Relaxed surfaces of GeCoFe6 (R-3m)

Miller indices refer to the conventional cell with roughly a = 8.1 Å, c = 5.0 Å. A slab's termination, or an adsorbate's site, needn't be the most stable one. Unless it was free, the lattice is the bulk crystal's, which may come from another functional.

A (10-11) slab (3 Co, 18 Fe and 3 Ge atoms, net moment 50.1 μB), relaxed in RPBE with the first 12 atoms held:
24
Lattice="5.0273 0 0 -1.6845 4.7367 0 0 0 24.3683" pbc="T T F"
Fe 3.364 1.17 5.828
Fe 2.472 3.502 5.817
Fe -0.025 3.561 5.828
Co 0.867 1.229 5.91
Fe 4.183 2.37 7.844
Fe 0.831 4.735 7.844
Fe 1.676 2.375 7.865
Ge 3.34 4.732 7.884
Fe 0.842 1.193 9.911
Fe 3.356 1.193 9.911
Fe 0 3.562 9.911
Co 2.514 3.562 9.911
Fe 2.531 0.018 11.946
Fe -0.831 2.391 11.946
Fe 0.012 0.017 11.951
Ge 1.682 2.383 11.953
Co 0.841 1.191 14.016
Fe 3.371 1.212 13.988
Fe 0.013 3.582 13.988
Fe 2.536 3.593 14.03
Fe 2.563 0.018 15.981
Fe -0.842 2.421 15.981
Fe 1.679 2.378 15.986
Ge 0.055 0.079 16.237

A (10-11) slab with H added as an adsorbate (9 Co, 54 Fe, 9 Ge and 1 H atoms, net moment 149.7 μB), relaxed in RPBE with the first 36 atoms held:
73
Lattice="-6.7119 4.7367 0 -1.6583 -9.4734 0 0 0 24.3683" pbc="T T F"
Ge -8.314 -4.658 5.624
Ge -3.287 -4.658 5.624
Ge -4.972 0.079 5.624
Fe -5.007 -7.094 5.874
Fe -2.5 -7.052 5.877
Fe -5.807 -4.718 5.877
Fe -6.691 -2.358 5.874
Fe -1.664 -2.358 5.874
Fe -4.184 -2.316 5.877
Fe -7.492 0.018 5.877
Fe -2.464 0.018 5.877
Fe -5.869 2.421 5.877
Fe -4.15 -5.88 7.831
Co -7.528 -3.544 7.844
Co -2.501 -3.544 7.844
Fe -5.834 -1.144 7.831
Fe -0.807 -1.144 7.831
Co -4.186 1.193 7.844
Fe -3.314 -8.261 7.87
Fe -6.673 -5.891 7.87
Fe -1.646 -5.891 7.87
Fe -4.999 -3.525 7.87
Fe -3.33 -1.154 7.87
Fe -6.683 1.212 7.87
Ge -5.001 -7.086 9.911
Fe -2.487 -7.086 9.911
Fe -8.357 -4.718 9.911
Fe -5.843 -4.718 9.911
Fe -3.33 -4.718 9.911
Ge -6.686 -2.35 9.911
Fe -4.172 -2.35 9.911
Ge -1.658 -2.35 9.911
Fe -7.528 0.019 9.911
Fe -5.014 0.019 9.911
Fe -2.501 0.019 9.911
Fe -5.856 2.387 9.911
Co -4.172 -5.91 11.943
Fe -7.529 -3.545 11.946
Fe -2.499 -3.541 11.944
Co -5.854 -1.171 11.948
Co -0.829 -1.174 11.95
Fe -4.185 1.195 11.948
Fe -3.333 -8.278 11.954
Fe -6.684 -5.913 11.955
Fe -1.656 -5.914 11.953
Fe -5.019 -3.541 11.954
Fe -3.343 -1.177 11.955
Fe -6.702 1.194 11.954
Fe -5.007 -7.09 14.003
Fe -2.501 -7.1 14.016
Fe -5.856 -4.734 14.021
Ge -3.35 -4.738 13.951
Fe -0.829 -4.74 14.018
Fe -6.698 -2.359 13.999
Fe -4.19 -2.367 14.022
Fe -1.675 -2.367 14.002
Ge -5.031 -0.002 13.975
Fe -2.514 0 14.019
Ge -0.005 -0.003 13.973
Fe -5.875 2.371 14.019
Co -7.513 -3.509 15.947
Co -2.499 -3.526 15.965
Fe -5.902 -1.227 16.044
Fe -3.37 -1.171 16.035
Fe -0.878 -1.234 16.042
Fe -6.685 1.172 16.032
Co -4.16 1.237 15.951
Fe -1.667 1.171 16.034
Fe -5.056 3.558 16.036
Fe -4.2 -5.955 16.051
Fe -1.687 -5.916 16.056
Fe -5.041 -3.551 16.05
H -2.991 -4.908 16.94

A (10-11) slab with H added as an adsorbate (9 Co, 54 Fe, 9 Ge and 1 H atoms, net moment 149.7 μB), relaxed in RPBE with the first 36 atoms held:
73
Lattice="-6.7119 4.7367 0 -1.6583 -9.4734 0 0 0 24.3683" pbc="T T F"
Ge -8.314 -4.658 5.624
Ge -3.287 -4.658 5.624
Ge -4.972 0.079 5.624
Fe -5.007 -7.094 5.874
Fe -2.5 -7.052 5.877
Fe -5.807 -4.718 5.877
Fe -6.691 -2.358 5.874
Fe -1.664 -2.358 5.874
Fe -4.184 -2.316 5.877
Fe -7.492 0.018 5.877
Fe -2.464 0.018 5.877
Fe -5.869 2.421 5.877
Fe -4.15 -5.88 7.831
Co -7.528 -3.544 7.844
Co -2.501 -3.544 7.844
Fe -5.834 -1.144 7.831
Fe -0.807 -1.144 7.831
Co -4.186 1.193 7.844
Fe -3.314 -8.261 7.87
Fe -6.673 -5.891 7.87
Fe -1.646 -5.891 7.87
Fe -4.999 -3.525 7.87
Fe -3.33 -1.154 7.87
Fe -6.683 1.212 7.87
Ge -5.001 -7.086 9.911
Fe -2.487 -7.086 9.911
Fe -8.357 -4.718 9.911
Fe -5.843 -4.718 9.911
Fe -3.33 -4.718 9.911
Ge -6.686 -2.35 9.911
Fe -4.172 -2.35 9.911
Ge -1.658 -2.35 9.911
Fe -7.528 0.019 9.911
Fe -5.014 0.019 9.911
Fe -2.501 0.019 9.911
Fe -5.856 2.387 9.911
Co -4.169 -5.908 11.949
Fe -7.527 -3.545 11.946
Fe -2.502 -3.544 11.946
Co -5.852 -1.171 11.946
Co -0.828 -1.172 11.947
Fe -4.188 1.193 11.941
Fe -3.335 -8.28 11.952
Fe -6.684 -5.914 11.954
Fe -1.654 -5.914 11.953
Fe -5.017 -3.541 11.955
Fe -3.339 -1.176 11.957
Fe -6.705 1.193 11.957
Fe -5.012 -7.098 13.992
Fe -2.501 -7.107 14.002
Fe -5.852 -4.738 14.019
Ge -3.343 -4.739 13.976
Fe -0.832 -4.745 14.03
Fe -6.693 -2.36 13.994
Fe -4.186 -2.363 14.022
Fe -1.668 -2.36 13.999
Ge -5.032 -0.002 13.97
Fe -2.507 0.007 14.03
Ge -0.005 -0.007 13.973
Fe -5.873 2.369 14.02
Co -7.481 -3.53 15.942
Co -4.175 1.229 15.945
Fe -4.214 -5.962 16.038
Fe -1.69 -5.917 16.046
Fe -5.006 -3.566 16.032
Co -2.482 -3.495 15.954
Fe -5.904 -1.23 16.041
Fe -3.359 -1.159 16.039
Fe -0.874 -1.222 16.045
Fe -6.697 1.164 16.038
Fe -5.045 3.557 16.029
Fe -3.331 -8.289 16.056
H -2.984 -6.759 17.009

A (10-11) slab with H added as an adsorbate (9 Co, 54 Fe, 9 Ge and 1 H atoms, net moment 149.7 μB), relaxed in RPBE with the first 36 atoms held:
73
Lattice="-6.7119 4.7367 0 -1.6583 -9.4734 0 0 0 24.3683" pbc="T T F"
Ge -8.314 -4.658 5.624
Ge -3.287 -4.658 5.624
Ge -4.972 0.079 5.624
Fe -5.007 -7.094 5.874
Fe -2.5 -7.052 5.877
Fe -5.807 -4.718 5.877
Fe -6.691 -2.358 5.874
Fe -1.664 -2.358 5.874
Fe -4.184 -2.316 5.877
Fe -7.492 0.018 5.877
Fe -2.464 0.018 5.877
Fe -5.869 2.421 5.877
Fe -4.15 -5.88 7.831
Co -7.528 -3.544 7.844
Co -2.501 -3.544 7.844
Fe -5.834 -1.144 7.831
Fe -0.807 -1.144 7.831
Co -4.186 1.193 7.844
Fe -3.314 -8.261 7.87
Fe -6.673 -5.891 7.87
Fe -1.646 -5.891 7.87
Fe -4.999 -3.525 7.87
Fe -3.33 -1.154 7.87
Fe -6.683 1.212 7.87
Ge -5.001 -7.086 9.911
Fe -2.487 -7.086 9.911
Fe -8.357 -4.718 9.911
Fe -5.843 -4.718 9.911
Fe -3.33 -4.718 9.911
Ge -6.686 -2.35 9.911
Fe -4.172 -2.35 9.911
Ge -1.658 -2.35 9.911
Fe -7.528 0.019 9.911
Fe -5.014 0.019 9.911
Fe -2.501 0.019 9.911
Fe -5.856 2.387 9.911
Co -4.171 -5.906 11.948
Fe -7.531 -3.546 11.942
Fe -2.505 -3.545 11.949
Co -5.855 -1.173 11.946
Co -0.832 -1.17 11.944
Fe -4.188 1.193 11.944
Fe -3.335 -8.275 11.955
Fe -6.688 -5.917 11.954
Fe -1.659 -5.916 11.951
Fe -5.021 -3.542 11.954
Fe -3.346 -1.178 11.952
Fe -6.705 1.197 11.952
Fe -5.018 -7.098 13.995
Fe -2.506 -7.093 14.026
Fe -5.865 -4.74 14.015
Ge -3.356 -4.741 13.981
Fe -0.834 -4.738 14
Fe -6.7 -2.36 13.993
Fe -4.19 -2.368 14.022
Fe -1.678 -2.357 13.992
Ge -5.04 -0.003 13.971
Fe -2.519 0.002 14.014
Ge -0.011 0 13.965
Fe -5.885 2.367 14.027
Co -7.52 -3.507 15.941
Co -4.183 1.224 15.943
Fe -4.236 -5.979 16.05
Fe -1.685 -5.913 16.041
Fe -5.029 -3.57 16.026
Co -2.501 -3.514 15.969
Fe -5.894 -1.24 16.045
Fe -3.37 -1.171 16.028
Fe -0.879 -1.222 16.03
Fe -6.712 1.167 16.041
Fe -1.675 1.174 16.034
Fe -5.069 3.555 16.037
H -1.414 -4.352 16.976

A (10-11) slab with CH3 added as an adsorbate (1 C, 9 Co, 54 Fe, 9 Ge and 3 H atoms, net moment 149.5 μB), relaxed in RPBE with the first 36 atoms held:
76
Lattice="-6.7119 4.7367 0 -1.6583 -9.4734 0 0 0 24.3683" pbc="T T F"
Ge -8.314 -4.658 5.624
Ge -3.287 -4.658 5.624
Ge -4.972 0.079 5.624
Fe -5.007 -7.094 5.874
Fe -2.5 -7.052 5.877
Fe -5.807 -4.718 5.877
Fe -6.691 -2.358 5.874
Fe -1.664 -2.358 5.874
Fe -4.184 -2.316 5.877
Fe -7.492 0.018 5.877
Fe -2.464 0.018 5.877
Fe -5.869 2.421 5.877
Fe -4.15 -5.88 7.831
Co -7.528 -3.544 7.844
Co -2.501 -3.544 7.844
Fe -5.834 -1.144 7.831
Fe -0.807 -1.144 7.831
Co -4.186 1.193 7.844
Fe -3.314 -8.261 7.87
Fe -6.673 -5.891 7.87
Fe -1.646 -5.891 7.87
Fe -4.999 -3.525 7.87
Fe -3.33 -1.154 7.87
Fe -6.683 1.212 7.87
Ge -5.001 -7.086 9.911
Fe -2.487 -7.086 9.911
Fe -8.357 -4.718 9.911
Fe -5.843 -4.718 9.911
Fe -3.33 -4.718 9.911
Ge -6.686 -2.35 9.911
Fe -4.172 -2.35 9.911
Ge -1.658 -2.35 9.911
Fe -7.528 0.019 9.911
Fe -5.014 0.019 9.911
Fe -2.501 0.019 9.911
Fe -5.856 2.387 9.911
Co -4.167 -5.908 11.949
Fe -7.525 -3.546 11.942
Fe -2.503 -3.547 11.947
Co -5.852 -1.171 11.942
Co -0.827 -1.172 11.943
Fe -4.186 1.195 11.942
Fe -3.332 -8.279 11.957
Fe -6.683 -5.914 11.95
Fe -1.656 -5.916 11.958
Fe -5.017 -3.542 11.952
Fe -3.337 -1.173 11.956
Fe -6.706 1.19 11.957
Fe -5.008 -7.097 13.995
Fe -2.501 -7.108 14.025
Fe -5.851 -4.739 14.014
Ge -3.349 -4.747 13.984
Fe -0.836 -4.747 14.032
Fe -6.693 -2.356 13.988
Fe -4.183 -2.364 14.012
Fe -1.666 -2.357 13.99
Ge -5.033 -0.003 13.963
Fe -2.505 0.009 14.031
Ge -0.005 -0.005 13.963
Fe -5.871 2.37 14.013
Co -7.465 -3.539 15.921
Co -2.479 -3.483 15.939
Co -4.186 1.224 15.931
Fe -5 -3.56 16.018
Fe -5.908 -1.228 16.033
Fe -3.36 -1.157 16.033
Fe -0.873 -1.216 16.032
Fe -6.701 1.168 16.035
Fe -5.045 3.554 16.018
Fe -3.335 -8.28 16.079
Fe -4.203 -5.964 16.071
Fe -1.697 -5.914 16.068
C -3.069 -6.694 17.749
H -2.12 -6.258 18.141
H -3.087 -7.728 18.161
H -3.885 -6.152 18.271

A (10-11) slab with CH3 added as an adsorbate (1 C, 9 Co, 54 Fe, 9 Ge and 3 H atoms, net moment 149.5 μB), relaxed in RPBE with the first 36 atoms held:
76
Lattice="-6.7119 4.7367 0 -1.6583 -9.4734 0 0 0 24.3683" pbc="T T F"
Ge -8.314 -4.658 5.624
Ge -3.287 -4.658 5.624
Ge -4.972 0.079 5.624
Fe -5.007 -7.094 5.874
Fe -2.5 -7.052 5.877
Fe -5.807 -4.718 5.877
Fe -6.691 -2.358 5.874
Fe -1.664 -2.358 5.874
Fe -4.184 -2.316 5.877
Fe -7.492 0.018 5.877
Fe -2.464 0.018 5.877
Fe -5.869 2.421 5.877
Fe -4.15 -5.88 7.831
Co -7.528 -3.544 7.844
Co -2.501 -3.544 7.844
Fe -5.834 -1.144 7.831
Fe -0.807 -1.144 7.831
Co -4.186 1.193 7.844
Fe -3.314 -8.261 7.87
Fe -6.673 -5.891 7.87
Fe -1.646 -5.891 7.87
Fe -4.999 -3.525 7.87
Fe -3.33 -1.154 7.87
Fe -6.683 1.212 7.87
Ge -5.001 -7.086 9.911
Fe -2.487 -7.086 9.911
Fe -8.357 -4.718 9.911
Fe -5.843 -4.718 9.911
Fe -3.33 -4.718 9.911
Ge -6.686 -2.35 9.911
Fe -4.172 -2.35 9.911
Ge -1.658 -2.35 9.911
Fe -7.528 0.019 9.911
Fe -5.014 0.019 9.911
Fe -2.501 0.019 9.911
Fe -5.856 2.387 9.911
Fe -2.503 -3.546 11.942
Co -5.856 -1.171 11.947
Co -0.827 -1.17 11.946
Fe -4.186 1.194 11.948
Fe -3.335 -8.279 11.955
Fe -6.687 -5.914 11.953
Co -4.176 -5.914 11.951
Fe -1.659 -5.912 11.951
Fe -7.528 -3.538 11.95
Fe -5.019 -3.541 11.954
Fe -3.343 -1.175 11.952
Fe -6.704 1.197 11.953
Fe -2.509 -7.098 14.015
Fe -5.863 -4.737 14.014
Ge -3.355 -4.74 13.962
Fe -0.834 -4.734 14.012
Fe -4.188 -2.358 14.01
Fe -1.679 -2.354 13.99
Fe -6.691 -2.345 14.007
Ge -5.039 0.003 13.979
Fe -2.522 -0.002 14.022
Ge -0.008 0.003 13.969
Fe -5.877 2.373 14.02
Fe -3.368 2.366 14.011
Co -2.504 -3.517 15.934
Fe -3.311 -8.294 16.015
Fe -4.221 -5.962 16.043
Fe -1.683 -5.909 16.028
Fe -5.016 -3.564 16.015
Co -7.505 -3.495 15.953
Fe -0.882 -1.213 16.027
Fe -6.774 1.207 16.023
Co -4.2 1.2 16.003
Fe -5.062 3.569 16.031
Fe -5.872 -1.208 16.083
Fe -3.385 -1.194 16.073
C -4.583 -0.268 17.675
H -4.496 0.816 17.965
H -5.556 -0.582 18.123
H -3.803 -0.788 18.264

A (10-11) slab with CH3 added as an adsorbate (1 C, 9 Co, 54 Fe, 9 Ge and 3 H atoms, net moment 149.4 μB), relaxed in RPBE with the first 36 atoms held:
76
Lattice="-6.7119 4.7367 0 -1.6583 -9.4734 0 0 0 24.3683" pbc="T T F"
Fe -4.214 -5.971 5.817
Fe -1.683 -5.912 5.828
Fe -5.007 -3.567 5.828
Fe -5.899 -1.235 5.817
Fe -3.367 -1.175 5.828
Fe -0.871 -1.235 5.817
Fe -6.691 1.17 5.828
Fe -1.664 1.17 5.828
Fe -5.052 3.561 5.828
Co -7.503 -3.508 5.91
Co -2.476 -3.508 5.91
Co -4.16 1.229 5.91
Fe -2.503 -7.104 7.844
Fe -5.854 -4.738 7.844
Fe -4.187 -2.367 7.844
Fe -7.539 -0.001 7.844
Fe -2.512 -0.001 7.844
Fe -5.872 2.37 7.844
Fe -5.01 -7.099 7.865
Ge -3.346 -4.741 7.884
Fe -6.694 -2.362 7.865
Fe -1.667 -2.362 7.865
Ge -5.031 -0.005 7.884
Ge -0.003 -0.005 7.884
Fe -3.33 -8.28 9.911
Fe -6.686 -5.912 9.911
Co -4.172 -5.912 9.911
Fe -1.658 -5.912 9.911
Fe -7.528 -3.543 9.911
Fe -5.014 -3.543 9.911
Fe -2.501 -3.543 9.911
Co -5.856 -1.175 9.911
Fe -3.343 -1.175 9.911
Co -0.829 -1.175 9.911
Fe -6.699 1.193 9.911
Fe -4.185 1.193 9.911
Ge -5.005 -7.09 11.948
Fe -8.352 -4.721 11.949
Fe -5.835 -4.719 11.946
Fe -4.171 -2.352 11.946
Ge -1.661 -2.352 11.944
Fe -2.488 0.026 11.949
Fe -5.861 2.379 11.949
Fe -2.486 -7.086 11.954
Fe -3.329 -4.722 11.95
Ge -6.686 -2.353 11.953
Fe -7.521 0.018 11.955
Fe -5.013 0.011 11.951
Fe -3.301 -8.259 14.012
Fe -6.678 -5.896 13.979
Fe -4.151 -5.894 14.015
Fe -1.645 -5.892 13.998
Co -7.521 -3.541 14.014
Fe -5.002 -3.527 13.995
Co -2.489 -3.541 14.004
Fe -5.833 -1.154 14.034
Fe -0.809 -1.152 14.011
Fe -3.328 -1.15 13.977
Fe -6.684 1.197 14.015
Co -4.182 1.194 14.006
Fe -4.999 -7.086 15.972
Fe -5.851 -4.726 15.966
Fe -6.702 -2.343 16.019
Fe -4.186 -2.268 15.964
Fe -1.66 -2.348 15.968
Fe -2.477 0.026 15.983
Fe -5.872 2.43 15.984
Fe -2.488 -7.008 16.053
Ge -3.365 -4.61 16.138
Fe -7.536 0.008 16.054
Ge -8.352 -4.67 16.177
Ge -4.978 0.114 16.197
C -7.749 -1.561 17.741
H -1.99 -6.695 18.158
H -0.951 -5.269 18.158
H -6.936 -2.153 18.216

A (10-11) slab (9 Co, 54 Fe and 9 Ge atoms, net moment 149.9 μB), relaxed in RPBE with the first 36 atoms held:
72
Lattice="-6.7119 4.7367 0 -1.6583 -9.4734 0 0 0 24.3683" pbc="T T F"
Ge -8.314 -4.658 5.624
Ge -3.287 -4.658 5.624
Ge -4.972 0.079 5.624
Fe -5.007 -7.094 5.874
Fe -2.5 -7.052 5.877
Fe -5.807 -4.718 5.877
Fe -6.691 -2.358 5.874
Fe -1.664 -2.358 5.874
Fe -4.184 -2.316 5.877
Fe -7.492 0.018 5.877
Fe -2.464 0.018 5.877
Fe -5.869 2.421 5.877
Fe -4.15 -5.88 7.831
Co -7.528 -3.544 7.844
Co -2.501 -3.544 7.844
Fe -5.834 -1.144 7.831
Fe -0.807 -1.144 7.831
Co -4.186 1.193 7.844
Fe -3.314 -8.261 7.87
Fe -6.673 -5.891 7.87
Fe -1.646 -5.891 7.87
Fe -4.999 -3.525 7.87
Fe -3.33 -1.154 7.87
Fe -6.683 1.212 7.87
Ge -5.001 -7.086 9.911
Fe -2.487 -7.086 9.911
Fe -8.357 -4.718 9.911
Fe -5.843 -4.718 9.911
Fe -3.33 -4.718 9.911
Ge -6.686 -2.35 9.911
Fe -4.172 -2.35 9.911
Ge -1.658 -2.35 9.911
Fe -7.528 0.019 9.911
Fe -5.014 0.019 9.911
Fe -2.501 0.019 9.911
Fe -5.856 2.387 9.911
Co -4.17 -5.907 11.947
Fe -7.53 -3.544 11.944
Fe -2.502 -3.544 11.944
Co -5.854 -1.171 11.947
Co -0.827 -1.171 11.947
Fe -4.187 1.193 11.944
Fe -3.334 -8.278 11.953
Fe -6.683 -5.914 11.953
Fe -1.656 -5.914 11.954
Fe -5.018 -3.541 11.953
Fe -3.34 -1.177 11.953
Fe -6.703 1.195 11.953
Fe -5.011 -7.098 13.995
Fe -2.504 -7.101 14.018
Fe -5.854 -4.737 14.017
Ge -3.345 -4.738 13.975
Fe -6.695 -2.362 13.995
Fe -4.188 -2.365 14.017
Fe -1.668 -2.361 13.995
Fe -7.538 -0.001 14.018
Ge -5.03 -0.001 13.975
Fe -2.511 0 14.018
Ge -0.002 -0.001 13.975
Fe -5.873 2.372 14.017
Co -2.477 -3.506 15.95
Co -4.162 1.23 15.949
Fe -4.215 -5.968 16.041
Fe -1.681 -5.911 16.032
Fe -5.008 -3.563 16.033
Co -7.504 -3.507 15.95
Fe -5.898 -1.231 16.042
Fe -3.367 -1.173 16.033
Fe -0.871 -1.231 16.041
Fe -6.693 1.174 16.034
Fe -1.665 1.173 16.033
Fe -5.051 3.562 16.033
